Relaxed crystal structures

Th2Ni2In (P4/mbm), relaxed in PBEsol:
{"group": "P4/mbm", "cell": {"a": 7.513, "c": 3.698}, "sites": [["Th", "4h", 0.1731, 0.6731, 0.5], ["Ni", "4g", 0.3747, 0.8747, 0], ["In", "2a", 0, 0, 0]]}

Th2InGa2 (P4/mbm), relaxed in r2SCAN:
{"group": "P4/mbm", "cell": {"a": 7.419, "c": 4.515}, "sites": [["Th", "4h", 0.1757, 0.6757, 0.5], ["Ga", "4g", 0.378, 0.878, 0], ["In", "2a", 0, 0, 0]]}

La2InGa2 (Pbam), relaxed in r2SCAN:
{"group": "Pbam", "cell": {"a": 7.354, "b": 15.664, "c": 4.63}, "sites": [["La", "4g", 0.0915, 0.2162, 0], ["La", "4g", 0.2591, 0.9655, 0], ["In", "4h", 0.0848, 0.6334, 0.5], ["Ga", "4h", 0.0504, 0.075, 0.5], ["Ga", "4h", 0.2031, 0.8161, 0.5]]}

La2InSn2 (P4/mbm), relaxed in r2SCAN:
{"group": "P4/mbm", "cell": {"a": 8.044, "c": 4.718}, "sites": [["La", "4h", 0.177, 0.677, 0.5], ["Sn", "4g", 0.3731, 0.8731, 0], ["In", "2a", 0, 0, 0]]}

U2Ni2In (P4/mbm), relaxed in r2SCAN:
{"group": "P4/mbm", "cell": {"a": 7.33, "c": 3.668}, "sites": [["U", "4h", 0.1693, 0.6693, 0.5], ["Ni", "4g", 0.3716, 0.8716, 0], ["In", "2a", 0, 0, 0]]}

La2InSn2 (Pbam), relaxed in r2SCAN:
{"group": "Pbam", "cell": {"a": 8.314, "b": 15.835, "c": 4.698}, "sites": [["La", "4g", 0.0831, 0.2248, 0], ["La", "4g", 0.2578, 0.9673, 0], ["In", "4h", 0.0602, 0.6172, 0.5], ["Sn", "4h", 0.0731, 0.0806, 0.5], ["Sn", "4h", 0.2001, 0.8068, 0.5]]}

La2InSn2 (Immm), relaxed in r2SCAN:
{"group": "Immm", "cell": {"a": 4.782, "b": 27.533, "c": 4.598}, "sites": [["La", "4g", 0, 0.0859, 0], ["La", "4h", 0, 0.1993, 0.5], ["Sn", "4g", 0, 0.3999, 0], ["Sn", "4h", 0, 0.3195, 0.5], ["In", "2b", 0, 0.5, 0.5], ["In", "2c", 0.5, 0.5, 0]]}

La2InSn2 (Immm), relaxed in r2SCAN:
{"group": "Immm", "cell": {"a": 4.851, "b": 27.169, "c": 4.617}, "sites": [["La", "4g", 0, 0.083, 0], ["La", "4h", 0, 0.1993, 0.5], ["In", "4g", 0, 0.3977, 0], ["Sn", "4h", 0, 0.3212, 0.5], ["Sn", "2b", 0, 0.5, 0.5], ["Sn", "2c", 0.5, 0.5, 0]]}

La2InSn2 (Immm), relaxed in r2SCAN:
{"group": "Immm", "cell": {"a": 9.586, "b": 6.883, "c": 4.632}, "sites": [["La", "4f", 0.2144, 0.5, 0], ["Sn", "4h", 0, 0.2875, 0.5], ["In", "2a", 0, 0, 0]]}

La2InGa2 (Immm), relaxed in r2SCAN:
{"group": "Immm", "cell": {"a": 9.646, "b": 6.122, "c": 4.453}, "sites": [["La", "4f", 0.2097, 0.5, 0], ["Ga", "4h", 0, 0.2857, 0.5], ["In", "2a", 0, 0, 0]]}

La2InGa2 (Pmmm), relaxed in r2SCAN:
{"group": "Pmmm", "cell": {"a": 4.198, "b": 14.552, "c": 4.41}, "sites": [["La", "1c", 0, 0, 0.5], ["La", "2p", 0.5, 0.2487, 0.5], ["La", "1h", 0.5, 0.5, 0.5], ["Ga", "2o", 0.5, 0.0856, 0], ["Ga", "2m", 0, 0.1765, 0], ["In", "2m", 0, 0.3752, 0]]}
